Relaxed structures from a DFT study of Ag on Rh's site at the 1/2⟨110⟩ edge dislocation in Rh (Fm-3m)

They can include metastable forms and reference structures, such as a clean host or a free molecule. Learned potentials proposed many of the starting structures, and made any amorphous part.

The host alone in the perfect supercell (Rh288), relaxed in PBEsol:
288
Lattice="21.3903 0 0 10.6951 19.6482 0 0 0 9.2623" pbc="T T T"
Rh 0 0 0
Rh 2.674 0 0
Rh 5.348 0 0
Rh 8.021 0 0
Rh 10.695 0 0
Rh 13.369 0 0
Rh 16.043 0 0
Rh 18.716 0 0
Rh 5.348 6.549 0
Rh 8.021 6.549 0
Rh 10.695 6.549 0
Rh 13.369 6.549 0
Rh 16.043 6.549 0
Rh 18.716 6.549 0
Rh 21.39 6.549 0
Rh 24.064 6.549 0
Rh 8.021 13.099 0
Rh 10.695 13.099 0
Rh 13.369 13.099 0
Rh 16.043 13.099 0
Rh 18.716 13.099 0
Rh 21.39 13.099 0
Rh 24.064 13.099 0
Rh 26.738 13.099 0
Rh 1.337 2.183 0.772
Rh 4.011 2.183 0.772
Rh 6.684 2.183 0.772
Rh 9.358 2.183 0.772
Rh 12.032 2.183 0.772
Rh 14.706 2.183 0.772
Rh 17.38 2.183 0.772
Rh 20.053 2.183 0.772
Rh 6.684 8.732 0.772
Rh 9.358 8.732 0.772
Rh 12.032 8.732 0.772
Rh 14.706 8.732 0.772
Rh 17.38 8.732 0.772
Rh 20.053 8.732 0.772
Rh 22.727 8.732 0.772
Rh 25.401 8.732 0.772
Rh 9.358 15.282 0.772
Rh 12.032 15.282 0.772
Rh 14.706 15.282 0.772
Rh 17.38 15.282 0.772
Rh 20.053 15.282 0.772
Rh 22.727 15.282 0.772
Rh 25.401 15.282 0.772
Rh 28.075 15.282 0.772
Rh 2.674 4.366 1.544
Rh 5.348 4.366 1.544
Rh 8.021 4.366 1.544
Rh 10.695 4.366 1.544
Rh 13.369 4.366 1.544
Rh 16.043 4.366 1.544
Rh 18.716 4.366 1.544
Rh 21.39 4.366 1.544
Rh 8.021 10.916 1.544
Rh 10.695 10.916 1.544
Rh 13.369 10.916 1.544
Rh 16.043 10.916 1.544
Rh 18.716 10.916 1.544
Rh 21.39 10.916 1.544
Rh 24.064 10.916 1.544
Rh 26.738 10.916 1.544
Rh 10.695 17.465 1.544
Rh 13.369 17.465 1.544
Rh 16.043 17.465 1.544
Rh 18.716 17.465 1.544
Rh 21.39 17.465 1.544
Rh 24.064 17.465 1.544
Rh 26.738 17.465 1.544
Rh 29.412 17.465 1.544
Rh 1.337 0 2.316
Rh 4.011 0 2.316
Rh 6.684 0 2.316
Rh 9.358 0 2.316
Rh 12.032 0 2.316
Rh 14.706 0 2.316
Rh 17.38 0 2.316
Rh 20.053 0 2.316
Rh 4.011 6.549 2.316
Rh 6.684 6.549 2.316
Rh 9.358 6.549 2.316
Rh 12.032 6.549 2.316
Rh 14.706 6.549 2.316
Rh 17.38 6.549 2.316
Rh 20.053 6.549 2.316
Rh 22.727 6.549 2.316
Rh 9.358 13.099 2.316
Rh 12.032 13.099 2.316
Rh 14.706 13.099 2.316
Rh 17.38 13.099 2.316
Rh 20.053 13.099 2.316
Rh 22.727 13.099 2.316
Rh 25.401 13.099 2.316
Rh 28.075 13.099 2.316
Rh 2.674 2.183 3.087
Rh 5.348 2.183 3.087
Rh 8.021 2.183 3.087
Rh 10.695 2.183 3.087
Rh 13.369 2.183 3.087
Rh 16.043 2.183 3.087
Rh 18.716 2.183 3.087
Rh 21.39 2.183 3.087
Rh 5.348 8.732 3.087
Rh 8.021 8.732 3.087
Rh 10.695 8.732 3.087
Rh 13.369 8.732 3.087
Rh 16.043 8.732 3.087
Rh 18.716 8.732 3.087
Rh 21.39 8.732 3.087
Rh 24.064 8.732 3.087
Rh 10.695 15.282 3.087
Rh 13.369 15.282 3.087
Rh 16.043 15.282 3.087
Rh 18.716 15.282 3.087
Rh 21.39 15.282 3.087
Rh 24.064 15.282 3.087
Rh 26.738 15.282 3.087
Rh 29.412 15.282 3.087
Rh 4.011 4.366 3.859
Rh 6.684 4.366 3.859
Rh 9.358 4.366 3.859
Rh 12.032 4.366 3.859
Rh 14.706 4.366 3.859
Rh 17.38 4.366 3.859
Rh 20.053 4.366 3.859
Rh 22.727 4.366 3.859
Rh 6.684 10.916 3.859
Rh 9.358 10.916 3.859
Rh 12.032 10.916 3.859
Rh 14.706 10.916 3.859
Rh 17.38 10.916 3.859
Rh 20.053 10.916 3.859
Rh 22.727 10.916 3.859
Rh 25.401 10.916 3.859
Rh 12.032 17.465 3.859
Rh 14.706 17.465 3.859
Rh 17.38 17.465 3.859
Rh 20.053 17.465 3.859
Rh 22.727 17.465 3.859
Rh 25.401 17.465 3.859
Rh 28.075 17.465 3.859
Rh 30.749 17.465 3.859
Rh 0 0 4.631
Rh 2.674 0 4.631
Rh 5.348 0 4.631
Rh 8.021 0 4.631
Rh 10.695 0 4.631
Rh 13.369 0 4.631
Rh 16.043 0 4.631
Rh 18.716 0 4.631
Rh 5.348 6.549 4.631
Rh 8.021 6.549 4.631
Rh 10.695 6.549 4.631
Rh 13.369 6.549 4.631
Rh 16.043 6.549 4.631
Rh 18.716 6.549 4.631
Rh 21.39 6.549 4.631
Rh 24.064 6.549 4.631
Rh 8.021 13.099 4.631
Rh 10.695 13.099 4.631
Rh 13.369 13.099 4.631
Rh 16.043 13.099 4.631
Rh 18.716 13.099 4.631
Rh 21.39 13.099 4.631
Rh 24.064 13.099 4.631
Rh 26.738 13.099 4.631
Rh 1.337 2.183 5.403
Rh 4.011 2.183 5.403
Rh 6.684 2.183 5.403
Rh 9.358 2.183 5.403
Rh 12.032 2.183 5.403
Rh 14.706 2.183 5.403
Rh 17.38 2.183 5.403
Rh 20.053 2.183 5.403
Rh 6.684 8.732 5.403
Rh 9.358 8.732 5.403
Rh 12.032 8.732 5.403
Rh 14.706 8.732 5.403
Rh 17.38 8.732 5.403
Rh 20.053 8.732 5.403
Rh 22.727 8.732 5.403
Rh 25.401 8.732 5.403
Rh 9.358 15.282 5.403
Rh 12.032 15.282 5.403
Rh 14.706 15.282 5.403
Rh 17.38 15.282 5.403
Rh 20.053 15.282 5.403
Rh 22.727 15.282 5.403
Rh 25.401 15.282 5.403
Rh 28.075 15.282 5.403
Rh 2.674 4.366 6.175
Rh 5.348 4.366 6.175
Rh 8.021 4.366 6.175
Rh 10.695 4.366 6.175
Rh 13.369 4.366 6.175
Rh 16.043 4.366 6.175
Rh 18.716 4.366 6.175
Rh 21.39 4.366 6.175
Rh 8.021 10.916 6.175
Rh 10.695 10.916 6.175
Rh 13.369 10.916 6.175
Rh 16.043 10.916 6.175
Rh 18.716 10.916 6.175
Rh 21.39 10.916 6.175
Rh 24.064 10.916 6.175
Rh 26.738 10.916 6.175
Rh 10.695 17.465 6.175
Rh 13.369 17.465 6.175
Rh 16.043 17.465 6.175
Rh 18.716 17.465 6.175
Rh 21.39 17.465 6.175
Rh 24.064 17.465 6.175
Rh 26.738 17.465 6.175
Rh 29.412 17.465 6.175
Rh 1.337 0 6.947
Rh 4.011 0 6.947
Rh 6.684 0 6.947
Rh 9.358 0 6.947
Rh 12.032 0 6.947
Rh 14.706 0 6.947
Rh 17.38 0 6.947
Rh 20.053 0 6.947
Rh 4.011 6.549 6.947
Rh 6.684 6.549 6.947
Rh 9.358 6.549 6.947
Rh 12.032 6.549 6.947
Rh 14.706 6.549 6.947
Rh 17.38 6.549 6.947
Rh 20.053 6.549 6.947
Rh 22.727 6.549 6.947
Rh 9.358 13.099 6.947
Rh 12.032 13.099 6.947
Rh 14.706 13.099 6.947
Rh 17.38 13.099 6.947
Rh 20.053 13.099 6.947
Rh 22.727 13.099 6.947
Rh 25.401 13.099 6.947
Rh 28.075 13.099 6.947
Rh 2.674 2.183 7.719
Rh 5.348 2.183 7.719
Rh 8.021 2.183 7.719
Rh 10.695 2.183 7.719
Rh 13.369 2.183 7.719
Rh 16.043 2.183 7.719
Rh 18.716 2.183 7.719
Rh 21.39 2.183 7.719
Rh 5.348 8.732 7.719
Rh 8.021 8.732 7.719
Rh 10.695 8.732 7.719
Rh 13.369 8.732 7.719
Rh 16.043 8.732 7.719
Rh 18.716 8.732 7.719
Rh 21.39 8.732 7.719
Rh 24.064 8.732 7.719
Rh 10.695 15.282 7.719
Rh 13.369 15.282 7.719
Rh 16.043 15.282 7.719
Rh 18.716 15.282 7.719
Rh 21.39 15.282 7.719
Rh 24.064 15.282 7.719
Rh 26.738 15.282 7.719
Rh 29.412 15.282 7.719
Rh 4.011 4.366 8.49
Rh 6.684 4.366 8.49
Rh 9.358 4.366 8.49
Rh 12.032 4.366 8.49
Rh 14.706 4.366 8.49
Rh 17.38 4.366 8.49
Rh 20.053 4.366 8.49
Rh 22.727 4.366 8.49
Rh 6.684 10.916 8.49
Rh 9.358 10.916 8.49
Rh 12.032 10.916 8.49
Rh 14.706 10.916 8.49
Rh 17.38 10.916 8.49
Rh 20.053 10.916 8.49
Rh 22.727 10.916 8.49
Rh 25.401 10.916 8.49
Rh 12.032 17.465 8.49
Rh 14.706 17.465 8.49
Rh 17.38 17.465 8.49
Rh 20.053 17.465 8.49
Rh 22.727 17.465 8.49
Rh 25.401 17.465 8.49
Rh 28.075 17.465 8.49
Rh 30.749 17.465 8.49

The defect in the perfect supercell (AgRh287), relaxed in PBEsol with the first 48 atoms held:
288
Lattice="21.3903 0 0 10.6951 19.6482 0 0 0 9.2623" pbc="T T T"
Rh 5.348 6.549 0
Rh 8.021 6.549 0
Rh 10.695 6.549 0
Rh 13.369 6.549 0
Rh 9.358 2.183 0.772
Rh 17.38 8.733 0.772
Rh 20.053 8.733 0.772
Rh 22.727 8.733 0.772
Rh 20.053 15.282 0.772
Rh 8.021 4.366 1.544
Rh 10.695 4.366 1.544
Rh 18.717 10.916 1.544
Rh 21.39 10.916 1.544
Rh 9.358 0 2.316
Rh 6.685 6.549 2.316
Rh 9.358 6.549 2.316
Rh 12.032 6.549 2.316
Rh 20.053 13.099 2.316
Rh 16.043 8.733 3.087
Rh 18.717 8.733 3.087
Rh 21.39 8.733 3.087
Rh 24.064 8.733 3.087
Rh 9.358 4.366 3.859
Rh 20.053 10.916 3.859
Rh 5.348 6.549 4.631
Rh 8.021 6.549 4.631
Rh 10.695 6.549 4.631
Rh 13.369 6.549 4.631
Rh 9.358 2.183 5.403
Rh 17.38 8.733 5.403
Rh 20.053 8.733 5.403
Rh 22.727 8.733 5.403
Rh 20.053 15.282 5.403
Rh 8.021 4.366 6.175
Rh 10.695 4.366 6.175
Rh 18.717 10.916 6.175
Rh 21.39 10.916 6.175
Rh 9.358 0 6.947
Rh 6.685 6.549 6.947
Rh 9.358 6.549 6.947
Rh 12.032 6.549 6.947
Rh 20.053 13.099 6.947
Rh 16.043 8.733 7.719
Rh 18.717 8.733 7.719
Rh 21.39 8.733 7.719
Rh 24.064 8.733 7.719
Rh 9.358 4.366 8.49
Rh 20.053 10.916 8.49
Rh 0.021 0.035 0.009
Rh 2.679 0.002 0.001
Rh 5.351 0.002 0
Rh 8.022 -0.001 0
Rh 10.694 -0.001 0
Rh 13.365 0.002 0.001
Rh 16.036 0.003 0.001
Rh 18.696 0.033 0.01
Rh 16.042 6.55 0
Rh 18.716 6.551 -0.001
Rh 21.391 6.551 0
Rh 24.065 6.55 0
Rh 8.02 13.092 0.001
Rh 10.696 13.092 0.001
Rh 13.37 13.098 0
Rh 16.043 13.098 0
Rh 18.717 13.099 0
Rh 21.389 13.099 0
Rh 24.063 13.098 0
Rh 26.736 13.098 0.001
Rh 1.341 2.19 0.772
Rh 4.014 2.185 0.772
Rh 6.685 2.184 0.772
Rh 12.031 2.184 0.772
Rh 14.702 2.186 0.772
Rh 17.375 2.19 0.772
Rh 20.054 2.19 0.771
Rh 6.684 8.732 0.772
Rh 9.358 8.731 0.772
Rh 12.033 8.731 0.773
Rh 14.706 8.732 0.772
Rh 25.401 8.732 0.772
Rh 9.357 15.249 0.795
Rh 12.027 15.285 0.767
Rh 14.708 15.281 0.771
Rh 17.381 15.281 0.772
Rh 22.725 15.281 0.772
Rh 25.399 15.281 0.771
Rh 28.08 15.286 0.768
Rh 2.673 4.365 1.542
Rh 5.348 4.368 1.544
Rh 13.368 4.368 1.544
Rh 16.044 4.364 1.542
Rh 18.716 4.371 1.544
Rh 21.39 4.372 1.544
Rh 8.02 10.912 1.545
Rh 10.696 10.912 1.544
Rh 13.37 10.915 1.543
Rh 16.043 10.915 1.544
Rh 24.064 10.915 1.544
Rh 26.737 10.915 1.544
Rh 13.373 17.466 1.548
Rh 16.047 17.465 1.545
Rh 18.717 17.465 1.544
Rh 21.389 17.465 1.543
Rh 24.059 17.465 1.546
Rh 26.733 17.467 1.55
Rh 10.715 17.465 1.575
Rh 29.39 17.465 1.575
Rh 1.343 0.004 2.315
Rh 4.014 0.002 2.316
Rh 6.686 0.001 2.316
Rh 12.03 0.001 2.316
Rh 14.702 0.002 2.316
Rh 17.373 0.005 2.316
Rh 4.012 6.551 2.316
Rh 14.705 6.55 2.316
Rh 17.379 6.551 2.315
Rh 20.054 6.551 2.314
Rh 22.728 6.55 2.315
Rh 9.358 13.092 2.319
Rh 12.034 13.097 2.316
Rh 14.707 13.098 2.315
Rh 17.38 13.098 2.315
Rh 22.726 13.098 2.315
Rh 25.4 13.098 2.316
Rh 28.073 13.098 2.316
Rh 30.748 19.645 2.305
Rh 2.677 2.186 3.089
Rh 5.349 2.184 3.087
Rh 8.022 2.183 3.088
Rh 10.694 2.183 3.088
Rh 13.367 2.184 3.088
Rh 16.04 2.186 3.089
Rh 18.715 2.186 3.084
Rh 21.392 2.187 3.084
Rh 5.348 8.733 3.088
Rh 8.021 8.731 3.088
Rh 10.695 8.731 3.088
Rh 13.369 8.733 3.088
Rh 10.696 15.278 3.092
Rh 13.373 15.279 3.085
Rh 16.045 15.281 3.087
Rh 18.717 15.282 3.087
Rh 21.39 15.282 3.087
Rh 24.062 15.281 3.087
Rh 26.734 15.28 3.086
Rh 29.411 15.278 3.092
Rh 4.011 4.368 3.858
Rh 6.685 4.366 3.859
Rh 12.031 4.366 3.859
Rh 14.705 4.367 3.859
Rh 17.378 4.369 3.859
Rh 20.053 4.364 3.86
Rh 22.729 4.369 3.859
Rh 6.683 10.913 3.859
Rh 9.358 10.918 3.858
Rh 12.033 10.913 3.859
Rh 14.707 10.914 3.86
Rh 17.38 10.916 3.859
Rh 22.727 10.916 3.859
Rh 25.4 10.914 3.86
Rh 12.04 17.465 3.859
Rh 14.713 17.465 3.859
Rh 17.381 17.465 3.859
Rh 20.053 17.465 3.859
Rh 22.725 17.465 3.859
Rh 25.394 17.465 3.859
Rh 28.067 17.465 3.858
Rh 30.748 17.465 3.859
Rh 0.001 0.004 4.625
Rh 2.677 0.003 4.632
Rh 5.349 0.001 4.631
Rh 8.021 0 4.631
Rh 10.694 0 4.631
Rh 13.366 0.001 4.631
Rh 16.039 0.003 4.632
Rh 18.715 0.004 4.625
Rh 16.043 6.549 4.63
Rh 24.064 6.549 4.63
Rh 18.717 6.551 4.63
Rh 21.39 6.551 4.63
Rh 8.02 13.095 4.633
Rh 10.696 13.096 4.633
Rh 13.372 13.096 4.629
Rh 16.044 13.098 4.631
Rh 18.717 13.098 4.631
Rh 21.389 13.098 4.631
Rh 24.062 13.098 4.631
Rh 26.735 13.097 4.629
Rh 1.338 2.184 5.402
Rh 4.012 2.184 5.402
Rh 6.685 2.184 5.403
Rh 12.031 2.184 5.403
Rh 14.704 2.184 5.403
Rh 17.378 2.185 5.402
Rh 20.053 2.19 5.398
Rh 6.683 8.732 5.403
Rh 9.358 8.73 5.404
Rh 12.033 8.731 5.403
Rh 14.706 8.732 5.403
Rh 25.4 8.731 5.402
Rh 9.358 15.286 5.412
Rh 12.038 15.277 5.402
Rh 14.709 15.28 5.402
Rh 17.381 15.281 5.403
Rh 22.725 15.281 5.403
Rh 25.397 15.28 5.402
Rh 28.069 15.278 5.403
Rh 10.717 17.466 6.142
Rh 29.391 17.466 6.142
Rh 2.674 4.367 6.175
Rh 5.348 4.367 6.175
Rh 13.368 4.367 6.174
Rh 16.042 4.367 6.175
Rh 18.715 4.37 6.174
Rh 21.391 4.371 6.173
Rh 8.021 10.911 6.174
Rh 10.695 10.911 6.174
Rh 13.368 10.918 6.176
Rh 16.043 10.914 6.175
Rh 24.064 10.914 6.175
Rh 26.739 10.917 6.176
Rh 13.373 17.464 6.168
Rh 16.047 17.465 6.172
Rh 18.718 17.465 6.175
Rh 21.389 17.465 6.175
Rh 24.06 17.465 6.173
Rh 26.734 17.464 6.169
Rh 4.012 0.001 6.946
Rh 6.686 0.001 6.946
Rh 12.03 0.001 6.947
Rh 14.704 0.001 6.946
Rh 20.053 0.034 6.922
Rh 4.011 6.55 6.946
Rh 14.705 6.55 6.947
Rh 17.379 6.551 6.946
Rh 20.053 6.551 6.946
Rh 22.727 6.551 6.946
Rh 9.358 13.092 6.947
Rh 12.036 13.092 6.945
Rh 14.709 13.096 6.946
Rh 17.381 13.098 6.946
Rh 22.726 13.098 6.946
Rh 25.397 13.097 6.946
Rh 28.07 13.092 6.945
Rh 12.027 19.644 6.95
Rh 28.079 19.645 6.95
Rh 2.675 2.184 7.717
Rh 5.348 2.183 7.718
Rh 8.022 2.183 7.719
Rh 10.694 2.183 7.719
Rh 13.368 2.184 7.718
Rh 16.041 2.184 7.717
Rh 18.716 2.19 7.717
Rh 21.391 2.19 7.717
Rh 5.347 8.732 7.718
Rh 8.021 8.731 7.719
Rh 10.695 8.731 7.719
Rh 13.369 8.732 7.718
Rh 10.716 15.249 7.708
Rh 29.391 15.247 7.708
Rh 13.376 15.279 7.717
Rh 16.047 15.28 7.717
Rh 18.717 15.283 7.719
Rh 21.389 15.283 7.718
Rh 24.061 15.28 7.718
Rh 26.732 15.28 7.717
Rh 4.012 4.367 8.489
Rh 6.684 4.366 8.49
Rh 12.031 4.366 8.491
Rh 14.704 4.367 8.489
Rh 17.378 4.37 8.489
Rh 20.053 4.37 8.489
Rh 22.728 4.371 8.489
Rh 6.683 10.911 8.491
Rh 9.358 10.912 8.491
Rh 12.033 10.912 8.491
Rh 14.707 10.914 8.491
Rh 17.38 10.916 8.49
Rh 22.727 10.916 8.491
Rh 25.4 10.915 8.491
Rh 12.075 17.464 8.489
Rh 14.715 17.465 8.489
Rh 17.376 17.465 8.49
Rh 20.053 17.465 8.49
Rh 22.731 17.465 8.49
Rh 25.391 17.465 8.491
Rh 28.031 17.466 8.491
Ag 30.748 17.465 8.489
